Relaxed structures: β-Ga2O3/β-Al1.5In0.5O3 on β-Al0.5In0.5GaO3(010)

Each layer is strained to the substrate's lattice, and an alloy is one ordered cell. In a superlattice, the layers' middles were held while the interfaces relaxed.

Bulk beta-Al1.5In0.5O3, strained in its (010) plane (Al1.5In0.5O3), relaxed in r2SCAN:
{"group": "P2/m", "cell": {"a": 5.867, "b": 3.022, "c": 12.506, "beta": 102.9}, "sites": [["Al", "2m", 0.2109, 0, 0.9155], ["Al", "2n", 0.2007, 0.5, 0.4027], ["Al", "2n", 0.2979, 0.5, 0.1449], ["In", "2m", 0.3319, 0, 0.6612], ["O", "2m", 0.0978, 0, 0.1452], ["O", "2m", 0.2568, 0, 0.4794], ["O", "2m", 0.4509, 0, 0.8427], ["O", "2n", 0.0916, 0.5, 0.6646], ["O", "2n", 0.2544, 0.5, 0.9919], ["O", "2n", 0.394, 0.5, 0.3102]]}

A superlattice of the two layers (21 Al, 28 Ga, 7 In and 84 O atoms), relaxed in r2SCAN:
140
Lattice="5.867 0 0 -2.7913 12.1905 0 0 0 21.0997" pbc="T T T"
Al 4.391 1.03 0.055
O 0.139 1.824 0.081
O 2.805 1.948 0.071
O 0.16 6.012 0.07
O 2.947 6.287 0.068
O 0.268 10.113 0.061
O 2.858 10.3 0.08
Ga -1.343 11.1 0.052
O -1.251 8.092 1.371
O 1.568 8.35 1.445
O 4.341 0.06 1.535
O 1.465 3.824 1.496
O 4.434 4.106 1.499
Al 0.078 4.965 1.512
Al 3.04 7.314 1.49
Al 1.35 1.809 1.555
Al 1.68 10.359 1.554
O -1.282 12.13 1.579
Al 4.388 1.034 3.027
O 0.157 1.788 3.04
O 2.782 1.937 3.028
In 2.99 4.162 3.002
O 0.184 5.856 3.043
O 2.949 6.38 3.007
In 0.085 8.038 2.981
O 0.286 10.254 3.022
O 2.905 10.378 3.03
Al -1.329 11.142 3.042
O 4.352 0.098 4.532
Al 1.343 1.766 4.532
O 1.446 3.781 4.532
O 4.393 4.089 4.532
Al 0.053 4.909 4.532
Al 3.022 7.281 4.532
O -1.318 8.101 4.532
O 1.63 8.409 4.532
Al 1.732 10.425 4.532
O -1.276 12.092 4.532
Al 4.394 1.03 6.043
O 0.169 1.771 6.043
O 2.783 1.918 6.043
In 2.974 4.13 6.043
O 0.168 5.845 6.043
O 2.907 6.346 6.043
In 0.101 8.06 6.043
O 0.293 10.273 6.043
O 2.907 10.42 6.043
Al -1.318 11.16 6.043
O 4.348 0.075 7.541
Al 1.357 1.785 7.532
Al 0.057 4.895 7.536
Al 1.726 10.394 7.535
O 1.464 3.792 7.568
O 4.388 4.089 7.569
Al 3.021 7.297 7.552
O -1.319 8.127 7.568
O 1.611 8.404 7.565
O -1.281 12.093 7.552
Al 4.388 1.027 9.032
O 0.134 1.825 8.999
O 2.804 1.95 9.015
O 0.153 5.87 9.006
O 2.901 10.362 9.048
Al -1.333 11.127 9.034
In 3.006 4.179 9.113
O 2.943 6.376 9.068
In 0.064 8.035 9.124
O 0.28 10.238 9.072
O 4.342 0.045 10.512
Ga 1.367 1.839 10.531
Al 1.683 10.341 10.527
O -1.276 12.095 10.512
Ga 0.043 4.974 10.618
Al 3.017 7.252 10.615
O 1.57 3.898 10.68
O 4.328 4.073 10.731
O -1.286 8.06 10.731
O 1.562 8.322 10.656
Ga 4.4 1.065 12.049
O 2.933 6.162 12.016
O 0.259 10.096 12.033
O 2.847 10.299 12.012
Ga -1.349 11.086 12.048
O 0.18 1.904 12.065
O 2.82 2.087 12.089
Ga 3.028 4.144 12.14
O 0.147 6.087 12.082
Ga 0.03 8.072 12.136
O 4.338 0.042 13.582
Ga 1.412 1.894 13.569
O 1.63 3.974 13.591
O 4.286 4.143 13.604
Ga 0.051 5.01 13.578
Ga 3.022 7.176 13.563
O -1.224 8.077 13.61
O 1.444 8.228 13.589
Ga 1.669 10.284 13.563
O -1.276 12.126 13.569
Ga 4.421 1.099 15.086
O 0.185 1.973 15.086
O 2.835 2.122 15.086
Ga 3.054 4.168 15.086
O 0.123 6.054 15.086
O 2.953 6.136 15.086
Ga 0.022 8.023 15.086
O 0.241 10.068 15.086
O 2.891 10.217 15.086
Ga -1.345 11.092 15.086
O 4.348 0.041 16.589
Ga 1.417 1.928 16.589
O 1.636 3.973 16.589
O 4.286 4.122 16.589
Ga 0.051 4.996 16.589
Ga 3.025 7.194 16.589
O -1.211 8.069 16.589
O 1.439 8.217 16.589
Ga 1.658 10.263 16.589
O -1.273 12.15 16.589
Ga 3.043 4.149 18.049
Ga 4.401 1.084 18.113
O 0.182 1.919 18.098
O 2.823 2.106 18.095
O 0.151 6.087 18.078
O 2.954 6.149 18.113
Ga 0.034 8.049 18.073
O 0.244 10.082 18.097
O 2.877 10.229 18.115
Ga -1.351 11.089 18.093
O 1.569 3.921 19.509
O 4.361 4.104 19.452
Ga 1.354 1.859 19.636
Ga 0.063 5.044 19.584
Ga 3.037 7.243 19.6
O -1.185 8.082 19.576
O 1.443 8.251 19.602
Ga 1.662 10.312 19.638
O -1.277 12.111 19.613
O 4.341 0.079 19.662
In 3.038 4.143 21.061
Ga 0.056 8.063 21.059
